Relaxed surfaces of Cu3VO4 (C2/c)

Miller indices refer to the conventional cell with roughly a = 9.7 Å, b = 4.5 Å, c = 9.7 Å, beta = 118.2°. A slab's termination, or an adsorbate's site, needn't be the most stable one. Unless it was free, the lattice is the bulk crystal's, which may come from another functional.

A (11-2) slab with NH3 added as an adsorbate (Cu36H3NO48V12), relaxed in r2SCAN+U with the first 24 atoms held:
100
Lattice="10.6279 0 0 -2.5602 10.5302 0 0 0 24.4615" pbc="T T F"
O 1.876 1.493 6.119
O -0.315 8.471 6.128
Cu -0.529 10.253 6.231
O 5.318 8.74 6.348
Cu 5.099 10.523 6.617
O 7.439 1.802 6.656
O 4.537 1.509 6.792
O 2.593 3.979 6.844
Cu 5.799 2.886 7.047
V 2.976 2.242 7.145
Cu 4.088 4.941 7.107
Cu 1.209 5.116 7.482
Cu 2.445 10.305 7.518
O 10.131 1.732 7.64
O 8.367 4.12 7.703
V -0.739 7.936 7.668
V 4.689 8.035 7.734
Cu 6.792 5.108 7.787
O -0.306 6.237 7.754
O 5.216 6.225 7.805
O 2.983 8.446 7.784
Cu 7.838 10.367 7.827
V 8.577 2.399 7.852
O 8.207 8.466 7.983
O 2.722 1.903 8.83
Cu 2.694 -0.001 8.862
O 0.27 8.676 8.906
Cu 2.127 7.467 9.135
Cu 9.29 5.446 9.173
O 5.437 8.671 9.154
Cu 8.027 0.024 9.307
O 0.595 4.141 9.378
Cu 4.146 5.532 9.445
Cu 7.475 7.472 9.392
O 8.134 1.957 9.507
O 5.8 0.485 9.617
Cu 0.652 2.273 9.581
O 0.713 0.363 9.734
Cu 5.862 2.349 9.72
O 5.92 4.198 9.655
O 3.201 4.423 10.645
V 1.502 4.904 10.649
O 1.216 6.646 10.578
O 8.526 4.7 10.752
O 6.471 6.69 10.826
V 6.838 4.968 10.924
Cu -0.457 7.563 10.89
Cu 3.363 2.427 11.006
Cu 4.743 7.656 10.969
O 9.017 0.027 11.222
O 3.09 8.724 11.187
V -2.433 10.298 11.23
V 2.714 10.446 11.164
O 3.609 0.443 11.255
Cu 8.859 2.448 11.263
O -2.044 8.592 11.305
Cu 0.859 2.515 12.198
O 0.891 4.409 12.162
Cu 6.272 2.443 12.44
O 6.287 4.29 12.426
O 6.224 0.6 12.518
O 0.922 0.664 12.488
Cu 5.685 9.578 12.548
Cu 2.192 7.958 12.641
Cu 7.619 7.63 12.695
Cu 0.354 10.07 12.724
O 4.177 6.608 12.882
O -1.101 6.66 12.916
Cu 3.947 4.763 13.021
O 3.624 2.912 13.099
O 9.466 2.918 13.076
Cu -1.061 4.804 13.064
O 6.779 6.632 14.1
O -0.565 9.17 14.093
Cu 2.912 10.423 14.06
O 1.457 7.143 14.165
V 5.124 7.179 14.237
V -0.302 7.472 14.249
O 4.984 8.965 14.181
Cu 7.224 4.769 14.324
Cu 1.6 5.303 14.394
Cu 0.75 0.052 14.596
V 2.902 2.655 14.693
O 7.365 2.79 14.735
V 9.122 2.572 14.811
O 1.445 3.528 14.804
Cu 6.21 10.158 14.826
O 2.548 1.049 14.914
O 9.845 1.005 15.19
Cu 5.719 2.9 15.42
Cu 4.204 4.956 15.75
Cu -1.021 5.232 15.725
O 4.459 6.732 15.725
H 2.061 8.793 15.658
N 2.158 9.808 15.688
H 1.227 10.231 15.75
O -0.915 7.027 15.754
O 4.03 3.147 16.034
O 9.569 3.504 16.137
H 2.68 10.045 16.525

A (11-2) slab with NH3 added as an adsorbate (Cu36H3NO48V12), relaxed in r2SCAN+U with the first 24 atoms held:
100
Lattice="10.6279 0 0 -2.5602 10.5302 0 0 0 24.4615" pbc="T T F"
O 1.876 1.493 6.119
O -0.315 8.471 6.128
Cu -0.529 10.253 6.231
O 5.318 8.74 6.348
Cu 5.099 10.523 6.617
O 7.439 1.802 6.656
O 4.537 1.509 6.792
O 2.593 3.979 6.844
Cu 5.799 2.886 7.047
V 2.976 2.242 7.145
Cu 4.088 4.941 7.107
Cu 1.209 5.116 7.482
Cu 2.445 10.305 7.518
O 10.131 1.732 7.64
O 8.367 4.12 7.703
V -0.739 7.936 7.668
V 4.689 8.035 7.734
Cu 6.792 5.108 7.787
O -0.306 6.237 7.754
O 5.216 6.225 7.805
O 2.983 8.446 7.784
Cu 7.838 10.367 7.827
V 8.577 2.399 7.852
O 8.207 8.466 7.983
O 2.704 1.928 8.829
Cu 2.652 0.016 8.859
O 0.263 8.695 8.898
Cu -1.279 5.328 9.16
Cu 2.127 7.534 9.177
O 5.409 8.625 9.25
Cu 5.457 10.499 9.301
O 5.561 0.679 9.427
O 7.989 1.875 9.396
O 0.611 4.166 9.361
Cu 4.231 5.541 9.477
Cu 7.684 7.464 9.46
Cu 5.817 2.528 9.638
Cu 0.689 2.314 9.652
O 0.762 0.427 9.806
O 5.99 4.342 9.95
O 1.167 6.694 10.594
O 3.142 4.535 10.664
V 1.421 4.948 10.686
O 8.742 4.387 10.762
Cu 4.717 7.795 10.843
Cu 3.294 2.55 10.872
Cu -0.365 7.791 10.938
V 5.148 0.129 11.017
O 6.981 6.688 10.993
O 2.807 8.939 11.039
Cu 9.042 2.449 11.138
V 7.153 4.976 11.101
O 9.116 0.435 11.337
O 3.507 0.612 11.303
O -1.907 8.78 11.414
V -2.362 10.489 11.358
O 6.234 0.831 12.211
O 0.763 4.446 12.174
Cu 0.826 2.568 12.438
O 4.214 6.931 12.497
Cu 1.991 8.021 12.466
Cu 5.408 10.15 12.518
Cu 6.438 2.637 12.558
O 1.02 0.717 12.669
Cu 4.156 5.062 12.691
Cu 7.65 7.993 12.739
O 4.293 3.175 12.778
O 6.788 4.472 12.753
Cu 0.387 10.113 12.862
O -1.299 6.555 13.304
Cu -1.127 4.714 13.524
O 9.578 2.851 13.664
O 1.494 6.885 13.89
V 4.85 7.619 14.018
Cu 1.801 5.017 14.1
O 6.528 7.371 14.067
O 4.46 9.416 14.071
Cu 2.814 10.412 14.124
O -0.444 9.043 14.239
V 3.607 2.603 14.278
O 1.981 3.136 14.279
O 3.838 0.904 14.35
V -0.158 7.323 14.362
Cu 7.034 5.15 14.483
Cu -1.902 10.082 14.671
Cu 5.947 10.218 14.87
V 9.523 2.324 15.327
Cu 4.297 5.134 15.349
O 9.976 0.589 15.445
O 4.228 6.932 15.429
Cu 6.227 2.902 15.576
O 4.46 3.33 15.67
O 7.915 2.441 15.867
Cu -0.129 4.994 15.995
O -0.442 6.786 15.957
N 7.384 5.792 16.281
H 8.242 6.353 16.269
O -0.116 3.237 16.36
H 6.625 6.391 16.597
H 7.515 5.057 16.969
